Relaxed structures: Fd-3m MgAl2O4(110) on F-43m SiGe(110)

1 cell of MgAl2O4(110) on 2 of SiGe(110), with [1-10] along [001]; the film is strained by −3.0% and −3.0% in the plane and +2.0% along its normal. The learned potential PET-MAD placed the film on the substrate, for up to three pairs of terminations. DFT then relaxed up to 6 Å on each side of the interface, with the rest of the substrate held and the rest of the film rigid, and the same atoms of each slab alone.

The strained slab of Fd-3m MgAl2O4(110) alone (28 Al, 14 Mg and 56 O atoms), relaxed in r2SCAN+rVV10:
98
Lattice="0 5.5305 0 -7.8213 0 0 0 0 33.6" pbc="T T F"
O -2.388 4.197 6.595
O -5.713 3.49 6.843
Al -3.923 3.522 6.956
O -3.972 1.965 7.828
Mg -1.05 3.433 7.837
Mg -2.722 0.376 7.88
O -7.72 1.925 8.057
Al -5.943 2.097 8.107
O -7.723 4.861 8.217
Al -5.995 4.653 8.277
O -4.135 4.676 8.335
O -5.945 0.662 9.256
Al -0.048 0.673 9.424
O -5.731 3.288 9.48
O -1.899 0.633 9.655
Al -3.899 3.438 9.684
O -2.064 3.398 9.657
Mg -4.965 0.649 10.944
O -0.085 1.857 10.963
Al -1.94 2.01 10.959
O -3.818 2.155 11.002
Mg -6.851 3.396 11.036
O -3.827 4.659 11.05
Al -1.922 4.792 10.971
O -0.064 4.956 10.988
O -1.852 0.637 12.266
O -2.034 3.404 12.266
Al -7.809 0.637 12.439
Al -3.898 3.403 12.438
O -5.944 0.638 12.61
O -5.762 3.402 12.61
Mg -2.867 0.639 13.892
O -7.729 1.87 13.892
Al -5.853 2.02 13.892
O -3.977 2.17 13.892
Mg -1.018 3.401 13.892
O -3.975 4.637 13.892
Al -5.854 4.785 13.892
O -7.732 4.933 13.892
O -5.945 0.638 15.174
O -5.762 3.402 15.174
Al -7.808 0.637 15.346
Al -3.898 3.402 15.347
O -1.852 0.637 15.518
O -2.033 3.403 15.518
Mg -4.929 0.636 16.8
O -0.064 1.872 16.8
Al -1.943 2.02 16.8
O -3.821 2.167 16.8
Mg -6.778 3.404 16.8
O -3.818 4.635 16.8
Al -1.943 4.785 16.8
O -0.066 4.935 16.8
O -1.852 0.637 18.082
O -2.034 3.404 18.082
Al -7.809 0.637 18.255
Al -3.898 3.403 18.254
O -5.944 0.638 18.426
O -5.762 3.402 18.426
Mg -2.867 0.639 19.709
O -7.729 1.87 19.708
Al -5.853 2.02 19.708
O -3.977 2.17 19.709
Mg -1.018 3.401 19.708
O -3.975 4.637 19.708
Al -5.854 4.785 19.708
O -7.732 4.933 19.708
O -5.945 0.638 20.991
O -5.762 3.402 20.99
Al -7.808 0.637 21.162
Al -3.898 3.402 21.163
O -1.852 0.637 21.334
O -2.033 3.403 21.334
O -3.828 4.662 22.541
O -0.085 1.855 22.63
Al -1.94 2.009 22.638
O -3.816 2.155 22.592
Mg -6.854 3.397 22.561
Al -1.921 4.793 22.624
O -0.065 4.957 22.605
Mg -4.965 0.651 22.651
O -1.898 0.635 23.939
Al -3.9 3.444 23.9
O -2.069 3.399 23.936
O -5.727 3.283 24.109
Al -0.047 0.675 24.167
O -5.944 0.662 24.336
Al -5.99 4.653 25.309
O -4.135 4.672 25.256
O -7.72 4.86 25.37
O -7.717 1.921 25.539
Al -5.938 2.095 25.486
Mg -2.725 0.373 25.708
Mg -1.048 3.433 25.741
O -3.977 1.945 25.798
Al -3.921 3.516 26.637
O -5.713 3.491 26.747
O -2.383 4.197 26.989
